Relaxed structures: amorphous SiO2/HfO2 with an oxide layer of 75% Nd and 25% Ga

Each slab has the added oxide between SiO2 below and HfO2 above. Learned potentials melted, quenched and relaxed it. DFT then relaxed only its middle, for up to 12 steps.

A slab (Ga2Hf24Nd6O108Si24), relaxed in r2SCAN:
164
Lattice="10.5 0 0 0 10.5 0 0 0 29" pbc="T T F"
O 7.506 3.908 5.073
O 5.923 6.235 5.263
O 10.264 2.8 5.351
Si 6.281 4.722 5.834
Si 8.931 3.667 5.859
O 4.933 3.802 5.906
O 3.517 6.931 5.892
O 5.306 8.948 5.905
O 1.143 0.468 5.981
O 2.437 2.69 5.987
Si 5.055 7.336 6.128
O 4.754 1.205 6.198
O 9.44 5.187 6.169
Si 0.943 2.064 6.266
O 1.452 8.335 6.387
Si 3.985 2.627 6.535
O 1.377 5.684 6.712
Si 2.263 7.018 6.895
Si 4.836 10.209 6.863
Si 1.723 9.815 6.965
O 8.547 2.899 7.242
O 6.855 5.044 7.323
O 3.308 9.922 7.291
Si 10.419 5.594 7.39
O 5.298 7.05 7.716
O 0.447 2.175 7.835
O 3.798 2.827 8.14
O 10.167 6.987 8.167
O 5.816 10.239 8.169
Si 6.586 6.3 8.308
Si 9.658 3 8.421
O 7.691 7.498 8.373
O 1.031 9.946 8.387
O 2.628 7.058 8.475
O 10.247 4.505 8.573
Si 9.07 7.51 9.192
O 6.2 3.046 9.549
Si 4.583 2.7 9.581
O 9.444 8.975 9.674
Si 5.758 0.093 9.754
O 8.973 2.684 9.831
O 6.359 5.88 9.873
Si 0.479 9.567 9.855
O 7.226 0.71 10.037
O 4.536 1.13 9.979
Si 2.287 6.985 10.037
Si 7.435 2.281 10.362
O 1.636 5.605 10.432
O 8.876 6.345 10.35
O 1.28 8.216 10.413
O 3.789 3.564 10.691
O 3.628 7.271 10.92
O 5.497 9.482 10.903
O 0.514 0.014 11.106
Si 7.383 6.311 11.054
Nd 0.259 4.472 11.64
O 7.275 7.825 11.623
O 7.483 2.573 11.893
Si 6.151 8.826 12.211
Si 3.738 3.845 12.308
O 7.384 5.362 12.342
Si 3.822 6.895 12.474
O 4.373 5.365 12.625
O 10.337 6.496 12.723
Nd 0.618 8.875 12.822
O 2.196 3.955 12.872
O 5.062 7.87 13.018
O 4.683 2.895 13.148
Ga 8.823 5.87 13.438
O 2.537 7.008 13.411
O 6.728 9.733 13.42
O 9.363 4.072 13.712
O 2.474 9.666 13.709
Nd 6.763 3.318 13.788
O 9.374 9.842 13.908
Si 7.958 10.307 14.447
O 7.877 1.433 14.664
O 8.088 6.829 14.848
Nd 2.435 5.308 14.932
O 2.84 1.363 15.044
Si 2.661 10.217 15.168
Nd 5.787 7.881 15.489
Nd 9.671 2.678 15.594
O 0.312 5.241 15.933
O 4.359 6.114 15.946
O 4.013 9.613 15.95
O 7.498 9.638 15.875
O 7.965 4.317 16.049
Ga 9.076 5.847 16.005
O 1.279 10.059 16.064
O 3.747 3.547 16.258
Si 2.771 2.264 16.355
O 1.329 2.972 16.643
O 9.441 0.748 17.626
O 3.003 1.2 17.612
Hf 4.479 4.915 17.668
O 6.257 6.046 17.723
O 5.924 8.644 17.695
O 9.47 8.658 17.719
O 5.993 3.497 17.807
O 2.435 5.691 17.809
O 9.348 5.969 17.846
O 6.004 0.674 17.911
O 9.461 3.408 17.866
Hf 0.62 9.765 17.938
Hf 0.649 4.681 18.035
O 2.481 8.814 17.984
Hf 7.731 9.889 17.957
Hf 4.286 9.859 18.053
Hf 7.681 4.503 18.188
O 4.035 3.237 19.246
Hf 9.482 1.922 19.307
Hf 5.86 2.082 19.296
Hf 2.506 7.257 19.303
Hf 6.002 7.277 19.341
O 0.894 3.162 19.403
Hf 9.446 7.333 19.368
Hf 2.521 2.012 19.451
O 0.7 8.334 19.544
O 7.707 8.423 19.486
O 0.782 0.581 19.616
O 7.701 3.04 19.609
O 4.329 5.884 19.614
O 4.28 8.399 19.575
O 7.9 0.539 19.742
O 0.671 5.837 19.738
O 4.197 0.627 19.806
O 7.739 5.836 19.824
O 2.505 1.715 21.442
O 6.005 1.719 21.442
O 9.506 1.714 21.443
O 2.503 6.962 21.426
O 6.001 6.966 21.425
O 9.507 6.963 21.429
O 2.504 4.433 21.627
O 6.006 4.437 21.629
O 9.508 4.433 21.625
O 2.504 9.688 21.633
O 6.006 9.691 21.637
O 9.504 9.687 21.633
Hf 0.755 0.301 21.925
Hf 4.255 0.301 21.924
Hf 7.756 0.303 21.927
Hf 0.757 5.549 21.908
Hf 4.254 5.549 21.907
Hf 7.758 5.549 21.906
Hf 2.505 2.965 23.024
Hf 6.006 2.967 23.024
Hf 9.507 2.967 23.024
Hf 2.503 8.208 23.015
Hf 6.004 8.209 23.015
Hf 9.504 8.211 23.017
O 0.758 1.668 23.401
O 4.256 1.667 23.4
O 7.756 1.669 23.401
O 0.755 4.111 23.443
O 4.254 4.11 23.44
O 7.758 4.112 23.439
O 0.758 6.913 23.385
O 4.253 6.912 23.383
O 7.753 6.914 23.379
O 0.753 9.355 23.446
O 4.253 9.353 23.445
O 7.755 9.355 23.448

A slab (Ga2Hf24Nd6O108Si24), relaxed in r2SCAN:
164
Lattice="10.5 0 0 0 10.5 0 0 0 29" pbc="T T F"
O 0.204 5.249 5.099
O 2.096 7.242 5.232
O 9.776 2.42 5.354
O 7.37 8.236 5.438
O 7.091 1.838 5.5
O 10 7.893 5.455
O 4.869 7.239 5.568
O 8.949 10.359 5.563
Si 0.604 6.722 5.72
Si 10.411 3.842 5.936
Si 8.625 1.405 5.986
Si 8.78 8.806 6.036
O 4.255 3.054 6.104
Si 3.409 7.758 6.077
O 3.461 9.398 6.102
Si 6.324 7.329 6.29
Si 5.748 2.313 6.387
O 1.421 3.504 6.519
O 7.015 5.874 6.479
O 9.135 4.276 6.849
O 5.224 0.851 6.908
Si 2.862 2.906 7.026
Si 3.783 0.12 7.133
O 2.651 1.291 7.095
O 6.499 3.457 7.259
Si 7.624 4.631 7.303
O 0.657 6.54 7.337
O 8.755 1.414 7.629
O 3.221 7.095 7.555
O 8.639 8.682 7.685
O 6.136 8.044 7.754
Si 1.826 6.92 8.379
O 3.176 3.6 8.484
Si 7.291 8.768 8.644
O 3.758 9.966 8.594
O 7.843 4.937 8.867
O 7.026 10.352 8.892
Si 8.252 0.936 9.057
O 1.923 8.222 9.325
O 1.756 5.641 9.361
O 9.506 0.131 9.602
O 7.906 2.316 9.84
Si 2.543 4.311 9.774
Si 2.778 9.526 9.838
Si 7.743 3.9 10.142
O 7.365 8.076 10.106
O 1.557 0.027 10.253
O 1.597 3.358 10.699
O 3.749 4.695 10.729
Si 0.037 10.094 10.707
O 6.282 4.063 10.774
O 10.374 8.554 11.014
O 5.446 6.56 11.084
O 3.76 9.384 11.124
O 8.867 4.377 11.272
Si 5.151 5.009 11.389
Si 6.612 7.605 11.469
O 9.994 0.448 11.99
Si 1.415 3.827 12.245
Nd 9.969 6.875 12.336
O 1.082 5.337 12.429
O 5.964 8.781 12.393
O 7.643 6.91 12.486
Si 4.503 9.562 12.588
O 0.053 2.906 12.795
Si 8.956 3.718 12.791
O 7.891 2.587 12.968
O 5.01 4.665 12.962
O 4.949 0.555 13.105
Si 0.113 1.199 13.232
O 2.628 3.403 13.228
O 1.621 0.859 13.485
O 3.632 9.034 13.823
O 9.159 4.806 13.942
Si 3.929 3.992 13.981
O 9.602 8.04 14.265
Nd 6.781 1.306 14.406
O 9.693 1.09 14.541
O 4.653 2.729 14.771
Nd 7.298 7.549 14.77
Nd 3.229 0.54 14.884
O 3.771 5.019 15.209
O 6.825 9.684 15.563
Nd 10.325 4.214 15.968
O 0.933 6.224 15.981
Hf 10.446 7.952 16.049
O 6.757 2.765 16.23
O 6.396 5.882 16.186
O 1.504 9.701 16.234
O 1.619 2.131 16.301
Hf 5.328 4.199 16.327
Hf 0.036 0.772 16.4
O 8.782 6.983 16.6
O 9.252 2.117 16.942
O 9.313 9.665 16.887
Ga 7.471 9.661 17.322
O 3.833 3.989 17.758
O 8.912 4.461 17.864
Nd 2.421 6.135 17.897
O 1.085 4.194 17.99
Hf 7.609 6.107 18.048
O 0.857 7.964 18.019
O 6.812 0.733 18.146
Hf 7.724 2.664 18.12
O 6.767 8.063 18.116
O 3.587 0.658 18.155
O 6.378 4.34 18.189
O 3.695 8.288 18.306
Hf 2.192 9.603 18.251
O 0.837 0.827 18.432
Hf 2.309 2.488 18.379
O 9.127 6.363 19.449
Hf 5.232 0.947 19.524
Hf 5.249 7.764 19.539
O 9.172 2.51 19.631
Hf 4.954 4.287 19.644
Hf 10.32 4.422 19.566
O 4.02 6.031 19.576
Hf 10.236 8.015 19.698
O 9.218 9.712 19.708
Ga 10.023 0.871 19.834
O 3.876 2.554 19.814
O 6.436 2.568 19.981
O 1.126 6.05 20.006
O 6.5 6.141 19.972
O 1.237 2.829 20.072
O 1.446 9.382 20.092
O 5.821 9.625 20.091
O 0.026 0.859 21.692
O 5.274 0.858 21.693
O 0.025 4.357 21.689
O 5.274 4.358 21.695
O 0.024 7.864 21.691
O 5.275 7.857 21.691
O 2.553 0.862 21.886
O 7.803 0.856 21.892
O 2.553 4.361 21.888
O 7.801 4.355 21.888
O 2.552 7.863 21.883
O 7.802 7.859 21.89
Hf 1.439 2.611 22.174
Hf 6.687 2.605 22.178
Hf 1.439 6.113 22.172
Hf 6.688 6.107 22.177
Hf 1.436 9.613 22.172
Hf 6.688 9.608 22.177
Hf 4.022 0.859 23.278
Hf 9.276 0.857 23.28
Hf 4.024 4.36 23.279
Hf 9.275 4.356 23.275
Hf 4.022 7.861 23.275
Hf 9.275 7.86 23.277
O 0.07 2.611 23.648
O 0.071 6.112 23.645
O 0.066 9.613 23.647
O 5.313 9.608 23.645
O 2.877 2.612 23.703
O 5.319 2.608 23.651
O 8.128 2.608 23.705
O 2.878 6.113 23.698
O 5.321 6.112 23.651
O 8.13 6.107 23.7
O 2.872 9.612 23.702
O 8.124 9.608 23.71

A slab (Ga2Hf24Nd6O108Si24), relaxed in r2SCAN:
164
Lattice="10.5 0 0 0 10.5 0 0 0 29" pbc="T T F"
O 7.592 0.254 5.299
O 5.003 0.852 5.289
O 8.409 8.034 5.304
O 10.147 10.115 5.525
O 2.281 0.068 5.575
O 4.732 4.597 5.739
O 7.334 5.437 5.676
O 6.743 2.852 5.845
Si 8.635 9.6 5.827
Si 6.46 1.243 5.959
O 3.147 2.494 6.042
O 2.041 4.934 6.013
Si 3.574 0.929 6.088
O 9.927 5.965 6.109
Si 8.407 6.592 6.135
Si 6.264 4.363 6.294
Si 3.355 4.049 6.427
Si 0.918 10.482 6.473
Si 0.693 5.272 6.88
O 0.814 1.424 7.196
O 8.428 9.501 7.436
O 0.218 3.897 7.545
O 3.861 0.274 7.563
O 6.341 0.931 7.552
O 7.872 6.981 7.627
O 5.873 8.886 7.743
O 0.94 9.397 7.677
O 6.105 4.55 7.926
O 3.555 4.084 8.053
O 1.153 6.205 8.108
Si 7.405 8.448 8.131
Si 5.293 10.36 8.204
Si 0.314 2.493 8.286
O 9.287 2.164 8.679
Si 4.897 4.13 8.967
O 5.276 2.614 9.294
Si 0.576 9.356 9.285
O 9.726 10.212 9.547
O 1.174 2.48 9.67
Si 1.196 6.544 9.682
O 7.452 8.487 9.749
O 5.261 0.145 9.795
O 0.263 7.859 9.75
Si 9.081 1.125 9.895
O 2.732 6.77 10.165
O 7.534 1.129 10.315
Si 5.929 1.559 10.288
O 4.697 4.954 10.308
O 1.7 9.863 10.32
O 0.494 5.475 10.642
O 5.194 7.449 10.717
Si 4.051 6.326 11.009
Si 6.62 8.096 11.081
O 9.844 1.589 11.281
Si 0.888 2.219 11.273
O 5.831 2.25 11.715
O 2.052 1.28 11.889
Si 2.12 10.113 11.894
O 7.524 7.094 11.956
O 6.346 9.434 12
O 3.614 9.47 11.994
O 0.862 3.53 12.183
Si 0.274 5.064 12.207
O 9.165 5.102 12.46
O 3.868 5.849 12.508
Si 4.927 9.572 12.931
Nd 7.565 1.254 12.973
Si 7.866 5.91 12.996
Nd 4.696 3.805 13.081
O 1.274 9.592 13.15
O 6.732 4.778 13.229
O 4.965 0.614 13.399
O 1.017 5.853 13.352
O 9.166 2.336 14.017
O 5.124 8.533 14.123
O 8.014 6.476 14.524
O 6.206 2.638 14.636
O 7.145 0.033 14.933
O 1.313 1.906 14.898
Ga 5.571 0.988 15.101
Si 10.218 2.122 15.215
O 3.498 3.872 15.211
Nd 1.8 5.72 15.42
Nd 6.948 8.394 15.442
Nd 1.419 9.343 15.425
Nd 7.632 4.237 15.498
Ga 2.845 2.274 15.752
O 3.931 0.724 15.896
O 9.915 0.664 15.934
O 0.12 7.518 15.859
O 3.013 7.569 15.942
O 9.958 3.607 15.961
O 6.072 5.047 17.156
O 5.479 9.173 17.333
O 8.227 8.838 17.477
O 5.587 2.126 17.641
O 3.047 2.357 17.631
O 0.648 5.507 17.562
O 8.575 5.636 17.571
O 8.341 2.297 17.7
O 3.367 5.635 17.729
Hf 9.852 7.377 17.679
Hf 4.041 7.653 17.672
O 0.27 9.32 17.712
O 2.916 9.414 17.724
O 0.413 2.179 17.829
Hf 4.403 0.427 17.983
Hf 9.708 0.55 17.983
Hf 4.575 3.933 17.969
Hf 9.833 3.92 18.066
O 5.858 7.239 18.884
Hf 7.131 5.624 19.069
Hf 7.014 8.973 19.088
Hf 7.016 2.114 19.186
Hf 1.9 5.657 19.203
O 5.931 0.273 19.316
Hf 1.805 2.213 19.281
O 0.657 7.378 19.272
Hf 1.63 9.217 19.274
O 5.917 3.938 19.467
O 8.398 0.371 19.564
O 0.637 0.473 19.557
O 3.214 0.551 19.645
O 0.713 3.976 19.57
O 8.46 3.959 19.645
O 8.359 7.381 19.632
O 3.152 7.52 19.55
O 3.245 3.923 19.651
O 2.045 2.18 21.301
O 7.294 2.183 21.312
O 2.042 5.684 21.305
O 7.29 5.686 21.318
O 2.041 9.175 21.301
O 7.288 9.179 21.314
O 4.574 2.179 21.502
O 9.821 2.181 21.506
O 4.573 5.679 21.499
O 9.819 5.681 21.506
O 4.57 9.177 21.507
O 9.817 9.177 21.51
Hf 3.461 0.428 21.784
Hf 8.709 0.429 21.796
Hf 3.459 3.929 21.784
Hf 8.707 3.93 21.799
Hf 3.456 7.427 21.787
Hf 8.703 7.429 21.8
Hf 0.799 2.177 22.889
Hf 6.044 2.178 22.896
Hf 0.793 5.678 22.892
Hf 6.038 5.678 22.899
Hf 0.797 9.175 22.891
Hf 6.042 9.177 22.899
O 2.092 0.425 23.255
O 4.897 0.43 23.318
O 7.339 0.431 23.267
O 10.152 0.429 23.318
O 2.092 3.924 23.258
O 4.895 3.931 23.315
O 7.338 3.926 23.273
O 10.151 3.931 23.32
O 2.092 7.431 23.265
O 4.895 7.425 23.318
O 7.338 7.433 23.278
O 10.15 7.426 23.322

A slab (Ga2Hf24Nd6O108Si24), relaxed in r2SCAN:
164
Lattice="10.5 0 0 0 10.5 0 0 0 29" pbc="T T F"
O 1.678 7.81 5.023
O 2.26 10.498 5.255
O 1.025 2.388 5.465
O 1.518 5.007 5.52
O 9.948 6.637 5.488
O 4.038 8.484 5.675
O 7.526 5.428 5.794
Si 1.042 6.544 5.804
Si 2.509 8.99 5.781
Si 2.102 1.363 6.131
O 3.497 2.172 6.12
O 5.747 3.474 6.195
Si 0.705 3.779 6.24
O 9.637 4.157 6.213
O 5.216 6.1 6.155
O 5.687 0.768 6.28
Si 9.001 5.64 6.342
Si 6.244 4.941 6.641
Si 4.978 2.168 6.735
Si 4.938 7.596 6.683
O 6.199 8.6 6.955
O 2.074 9.091 7.333
O 1.365 6.654 7.403
Si 6.011 10.142 7.422
O 1.629 1.094 7.679
O 0.963 3.523 7.842
O 8.922 6.267 7.834
O 7.383 0.137 8.09
O 9.574 1.588 8.139
O 4.189 7.248 8.051
O 6.573 4.87 8.248
Si 1.471 7.997 8.329
O 4.911 2.234 8.378
O 4.709 10.22 8.447
Si 0.591 2.062 8.482
O 10.448 8.305 8.756
Si 8.236 1.189 8.958
Si 9.495 7.039 9.131
Si 4.451 1.018 9.372
O 7.489 2.581 9.353
Si 6.723 3.99 9.62
Si 3.879 7.371 9.637
O 2.338 7.835 9.671
O 2.983 0.948 10.03
O 8.192 7.442 10.021
O 0.621 2.308 10.066
O 10.422 6.098 10.09
O 8.85 0.329 10.246
O 4.172 5.969 10.316
O 5.337 3.706 10.401
O 2.663 3.9 10.409
O 5.442 0.981 10.647
O 7.544 4.952 10.638
O 4.714 8.375 10.609
Si 4.055 4.51 10.97
Si 1.388 3.241 11.154
Si 7.791 6.432 11.233
O 0.968 10.331 11.32
Si 2.294 0.716 11.5
Si 9.834 0.079 11.574
Si 0.081 5.89 11.71
O 0.442 4.313 11.857
O 6.555 7.069 12.058
Si 5.335 8.129 12.091
Si 5.116 0.551 12.153
O 1.964 2.139 12.206
O 9.039 6.268 12.27
O 3.55 0.136 12.431
O 5.94 9.645 12.409
O 9.373 9.249 12.454
O 9.505 1.298 12.563
O 4.066 4.53 12.56
O 1.05 6.829 12.552
O 5.781 1.595 13.166
O 4.364 7.703 13.313
Nd 7.86 0.178 13.634
O 6.74 4.755 14.017
Nd 10.399 7.821 14.194
Ga 6.392 2.953 14.292
O 10.009 5.185 14.375
Nd 4.372 5.526 14.446
Ga 8.244 5.219 14.898
O 1.467 9.407 14.98
O 7.688 1.993 15.082
O 6.147 9.501 15.079
Nd 3.927 9.171 15.167
O 5.062 3.411 15.47
O 8.888 9.704 15.506
O 3.199 1.085 15.648
O 2.482 4.225 15.607
O 8.236 6.909 15.826
Hf 0.448 4.413 15.887
O 0.499 2.223 16.185
O 1.037 6.49 16.197
Hf 1.405 0.295 16.321
O 4.799 7.24 16.305
Hf 7.38 8.762 16.33
Hf 3.56 2.808 16.444
O 8.738 4.333 16.482
Nd 8.826 1.465 16.931
O 2.89 9.867 17.439
O 7.057 10.306 17.672
O 10.478 10.363 17.701
O 6.593 5.191 17.809
O 0.021 4.913 17.919
Hf 8.503 5.972 17.868
O 3.197 5.669 18.072
Hf 5.113 6.541 18.148
Hf 1.282 6.564 18.171
O 7.11 7.681 18.241
O 4.355 2.993 18.325
O 9.88 7.5 18.478
O 8.798 2.556 18.977
O 1.605 2.91 19.039
O 4.795 8.19 19.229
Nd 6.624 3.504 19.327
O 1.756 8.147 19.276
Hf 10.414 9.313 19.384
Hf 6.634 9.399 19.39
Hf 3.235 9.58 19.369
Hf 10.339 3.687 19.532
Hf 3.135 4.162 19.478
O 8.579 5.136 19.782
O 5.045 0.129 19.901
O 4.971 5.189 19.946
O 8.537 10.068 19.923
O 1.512 0.048 19.981
O 1.429 5.326 19.976
O 3.263 4.033 21.577
O 6.765 4.034 21.579
O 10.265 4.035 21.581
O 3.264 9.284 21.566
O 6.762 9.286 21.567
O 10.265 9.289 21.565
O 3.263 1.31 21.761
O 6.764 1.31 21.765
O 10.264 1.315 21.762
O 3.264 6.557 21.772
O 6.765 6.558 21.77
O 10.265 6.56 21.761
Hf 1.513 0.195 22.048
Hf 5.012 0.194 22.047
Hf 8.514 0.197 22.047
Hf 1.513 5.443 22.061
Hf 5.014 5.444 22.062
Hf 8.515 5.443 22.063
Hf 10.265 8.031 23.148
Hf 3.264 2.776 23.157
Hf 6.764 2.776 23.159
Hf 10.264 2.776 23.16
Hf 3.264 8.032 23.153
Hf 6.765 8.033 23.153
O 1.515 4.069 23.533
O 5.013 4.069 23.532
O 8.513 4.069 23.535
O 1.513 9.322 23.519
O 5.012 9.323 23.52
O 8.511 9.322 23.516
O 1.514 1.627 23.579
O 5.012 1.627 23.577
O 8.514 1.627 23.581
O 1.509 6.882 23.583
O 5.014 6.882 23.586
O 8.518 6.883 23.583

A slab (Ga2Hf24Nd6O108Si24), relaxed in r2SCAN:
164
Lattice="10.5 0 0 0 10.5 0 0 0 29" pbc="T T F"
O 0.426 2.668 5.002
O 3.056 2.138 5.124
O 5.72 2.302 5.067
O 8.345 2.953 5.155
O 6.562 4.777 5.633
Si 6.883 3.196 5.762
Si 4.426 1.811 5.915
Si 9.728 3.36 5.863
Si 1.737 2.535 5.958
O 10.031 4.957 5.988
O 4.343 6.039 5.957
O 3.531 8.483 6.035
O 1.696 6.511 6.136
O 4.562 0.267 6.292
Si 3.181 6.99 6.537
O 1.871 3.975 6.727
Si 5.746 5.693 6.682
Si 0.891 5.282 6.828
O 1.403 1.349 7.034
O 6.633 6.939 7.17
Si 4.098 9.515 7.158
O 4.299 2.592 7.338
O 6.863 2.815 7.357
O 9.836 2.84 7.417
O 9.449 0.381 7.892
Si 0.095 1.511 7.99
O 5.412 4.876 8.043
O 5.341 8.984 8.047
Si 5.512 3.273 8.157
O 3.284 7.019 8.172
O 7.892 8.933 8.219
O 2.936 9.624 8.31
O 0.522 5.616 8.366
Si 6.588 8.017 8.374
Si 9.176 9.674 8.91
O 0.253 9.072 9.042
O 8.468 4.967 9.149
Si 1.844 9.247 9.47
O 0.337 1.755 9.575
O 5.511 2.772 9.639
Si 9.997 5.421 9.591
Si 3.2 6.635 9.783
O 6.766 7.258 9.759
Si 7.822 6.127 10.153
O 2.237 7.844 10.209
O 2.501 5.234 10.255
O 8.654 10.254 10.326
O 9.34 6.746 10.4
O 4.559 6.556 10.702
O 2.057 10.325 10.658
Ga 9.735 1.149 10.893
O 0.11 4.578 10.859
Si 5.098 2.658 11.172
O 7.007 5.319 11.289
O 3.699 1.936 11.432
Si 1.587 4.886 11.553
Si 5.427 5.627 11.739
O 6.27 1.79 11.812
O 4.837 4.143 11.776
O 8.873 2.348 12.01
O 10.458 10.414 12.13
Si 1.567 10.25 12.2
O 1.982 3.613 12.445
O 1.334 6.174 12.516
Si 7.505 1.947 12.836
Si 2.945 2.324 12.832
O 2.027 8.839 12.824
O 7.964 7.22 12.948
O 2.021 1.015 13.103
O 5.527 6.237 13.218
Nd 8.932 4.726 13.294
Nd 8.824 9.31 13.374
Si 1.601 7.434 13.564
O 7.555 0.651 13.764
O 7.202 3.241 13.776
Si 6.812 6.872 14.041
O 3.93 2.53 14.061
O 0.152 7.795 14.246
O 2.706 7.093 14.639
O 6.201 8.214 14.742
O 10.002 3.626 14.826
O 7.603 5.801 14.992
O 10.174 10.461 14.951
Nd 5.689 2.404 15.408
Hf 10.249 1.836 15.647
Nd 3.895 8.386 16.015
O 8.636 8.399 16.105
Hf 0.177 8.815 16.094
Ga 6.865 8.831 16.423
O 1.95 9.637 16.428
O 5.517 10.371 16.395
O 5.404 4.196 16.612
O 8.712 1.599 16.824
O 1.221 1.741 16.874
O 0.53 7.012 17.032
Nd 8.819 5.968 17.071
O 6.019 7.354 17.326
O 3.373 6.893 17.74
Hf 5.056 5.512 18.004
O 0.021 4.547 18.065
O 10.382 9.926 18.081
Hf 1.964 0.41 18.169
O 3.188 4.435 18.171
O 3.632 9.495 18.197
O 7.163 9.636 18.176
Hf 1.651 5.836 18.27
Hf 5.307 0.203 18.428
Hf 8.565 0.568 18.514
O 3.774 1.556 18.524
O 7.079 5.139 18.533
O 6.632 1.718 18.739
O 9.171 7.269 19.043
O 1.464 2.032 19.53
O 8.917 2.138 19.663
Hf 3.236 3.167 19.669
Hf 10.468 3.423 19.73
Hf 7.151 3.482 19.701
O 1.617 7.237 19.712
Nd 7.01 7.777 19.672
Hf 3.493 8.182 19.725
Hf 10.468 8.585 19.72
O 4.92 6.809 19.854
O 5.166 4.024 19.982
O 1.763 9.787 20.068
O 1.692 4.568 20.204
O 5.208 9.634 20.173
O 8.842 9.781 20.223
O 8.793 4.556 20.314
O 3.48 3.328 21.844
O 6.987 3.326 21.848
O 10.478 3.328 21.848
O 3.479 8.581 21.838
O 6.983 8.575 21.84
O 10.477 8.58 21.837
O 3.482 0.607 22.034
O 6.981 0.603 22.029
O 10.477 0.607 22.031
O 3.477 5.853 22.041
O 6.98 5.852 22.04
O 10.476 5.854 22.039
Hf 1.725 4.739 22.33
Hf 5.228 4.741 22.331
Hf 8.728 4.735 22.334
Hf 1.727 9.992 22.318
Hf 5.229 9.989 22.321
Hf 8.729 9.986 22.317
Hf 3.48 2.075 23.426
Hf 6.981 2.068 23.427
Hf 10.477 2.071 23.427
Hf 3.476 7.328 23.424
Hf 6.979 7.325 23.426
Hf 10.476 7.327 23.423
O 1.728 0.925 23.846
O 5.233 0.925 23.849
O 8.727 0.92 23.847
O 1.73 3.366 23.801
O 5.228 3.367 23.801
O 8.729 3.363 23.809
O 1.725 8.62 23.79
O 5.224 8.621 23.796
O 8.728 8.618 23.796
O 1.725 6.178 23.854
O 5.228 6.181 23.853
O 8.726 6.176 23.857

A slab (Ga2Hf24Nd6O108Si24), relaxed in r2SCAN:
164
Lattice="10.5 0 0 0 10.5 0 0 0 29" pbc="T T F"
O 8.34 2.939 5.057
O 9.342 5.638 5.297
O 2.795 9.296 5.488
O 4.373 0.968 5.646
O 0.24 7.899 5.621
O 0.444 3.66 5.656
Si 9.357 4.074 5.743
O 2.63 5.498 5.762
O 7.881 7.636 6.018
O 5.598 9.187 6.068
O 5.832 3.13 6.186
Si 9.432 7.019 6.165
Si 4.148 9.952 6.193
O 2.979 3.093 6.262
Si 1.805 4.212 6.387
O 5.072 6.774 6.355
Si 1.552 8.604 6.36
Si 4.413 2.364 6.494
Si 7.42 2.819 6.466
Si 6.339 7.835 6.632
Si 3.541 6.37 6.81
O 8.438 3.956 7.142
O 2.469 7.542 7.225
O 0.802 9.751 7.224
O 7.462 1.465 7.399
O 9.897 6.681 7.705
O 1.189 4.68 7.844
O 3.784 10.035 7.785
O 4.423 2.023 8.082
O 3.766 5.393 8.085
O 6.7 7.83 8.209
O 9.77 1.144 8.45
Si 0.62 0.262 8.463
O 1.883 1.278 8.464
Si 3.447 0.871 8.647
Si 0.252 5.694 8.705
Si 8.202 1.289 8.854
O 1.199 6.925 9.341
O 7.952 10.298 9.479
Si 4.156 5.557 9.634
Si 6.014 8.08 9.672
O 0.988 9.787 9.799
O 7.64 2.383 9.904
O 10.003 4.962 9.915
O 4.831 7.003 9.898
O 5.227 9.468 9.851
O 9.571 8.144 10.007
Si 0.664 8.162 10.183
O 3.612 0.816 10.278
O 5.211 4.53 10.292
O 2.778 5.185 10.39
Si 8.497 9.21 10.585
O 7.195 8.2 10.8
Si 4.79 10.444 11.045
O 1.254 2.996 11.239
Si 7.077 2.076 11.446
O 6.122 0.775 11.45
Si 2.294 4.152 11.525
O 1.397 8.002 11.656
O 9.321 9.966 11.742
Si 5.08 4.3 11.918
Nd 9.596 4.097 11.964
Nd 1.52 0.553 12.077
O 6.277 3.27 12.137
O 3.629 3.504 12.206
O 8.408 2.012 12.304
O 4.083 9.885 12.356
O 1.603 5.242 12.6
O 9.982 6.592 12.587
Si 1.061 6.837 12.791
O 4.982 5.561 12.878
O 7.841 5.311 13.28
O 0.138 1.976 13.353
Ga 8.468 7.067 13.52
O 7.686 8.693 13.63
Nd 8.816 0.288 13.846
O 1.27 9.896 13.926
Nd 5.484 9.163 14.142
O 1.649 7.164 14.258
O 6.597 0.706 14.522
Nd 3.608 5.321 14.688
Si 0.427 2.321 14.903
O 1.998 2.759 14.954
O 4.786 2.762 14.963
O 3.995 7.682 15.171
O 7.347 3.151 15.254
Hf 7.437 5.128 15.274
O 8.799 6.681 15.291
Hf 2.224 8.938 15.345
O 3.755 10.424 15.268
Si 6.207 2.035 15.399
O 10.083 3.603 15.426
Ga 3.374 1.732 15.491
O 10.41 0.964 15.69
O 5.693 5.85 15.877
O 0.884 8.97 16.865
O 5.986 1.497 16.955
O 3.163 5.753 17.055
O 5.912 8.916 17.091
O 8.248 5.071 17.22
Hf 4.653 7.176 17.242
O 3.299 1.513 17.301
Nd 9.861 7.045 17.31
O 3.361 8.878 17.329
O 8.675 9.124 17.294
O 8.57 1.758 17.425
Hf 9.689 3.536 17.459
Hf 9.983 0.206 17.649
Hf 4.704 10.49 17.667
O 0.521 4.947 17.899
O 0.564 2.178 17.962
O 6.105 6.829 18.602
Hf 2.221 5.479 18.826
Hf 7.368 8.859 18.773
Hf 2.203 1.764 18.93
Hf 7.206 1.853 18.882
O 6.147 3.569 18.902
Hf 2.055 8.807 18.9
Hf 7.181 5.189 18.965
O 1.014 7.18 18.955
O 0.939 10.471 19.011
O 6.136 0.073 19.099
O 2.98 3.614 19.323
O 8.717 3.595 19.349
O 3.536 7.134 19.276
O 8.562 7.13 19.281
O 3.483 0.06 19.37
O 8.685 0.079 19.357
O 2.254 1.842 21.001
O 7.505 1.841 20.991
O 2.255 5.34 21.002
O 7.506 5.341 20.991
O 2.254 8.843 21.002
O 7.505 8.842 20.992
O 4.78 1.837 21.197
O 10.032 1.838 21.192
O 4.78 5.336 21.195
O 10.033 5.339 21.19
O 4.779 8.837 21.197
O 10.031 8.837 21.193
Hf 3.666 0.088 21.489
Hf 8.919 0.087 21.477
Hf 3.666 3.587 21.488
Hf 8.919 3.588 21.476
Hf 3.668 7.087 21.487
Hf 8.919 7.087 21.476
Hf 1.002 1.837 22.584
Hf 6.256 1.836 22.578
Hf 1.001 5.337 22.584
Hf 6.255 5.336 22.578
Hf 1.002 8.836 22.584
Hf 6.256 8.836 22.579
O 7.549 0.09 22.949
O 7.548 3.589 22.947
O 7.548 7.088 22.946
O 2.296 0.09 22.961
O 5.109 0.086 23.01
O 10.355 0.087 23.004
O 2.296 3.587 22.96
O 5.109 3.587 23.009
O 10.355 3.588 23.006
O 2.296 7.089 22.958
O 5.108 7.086 23.009
O 10.354 7.086 23.006
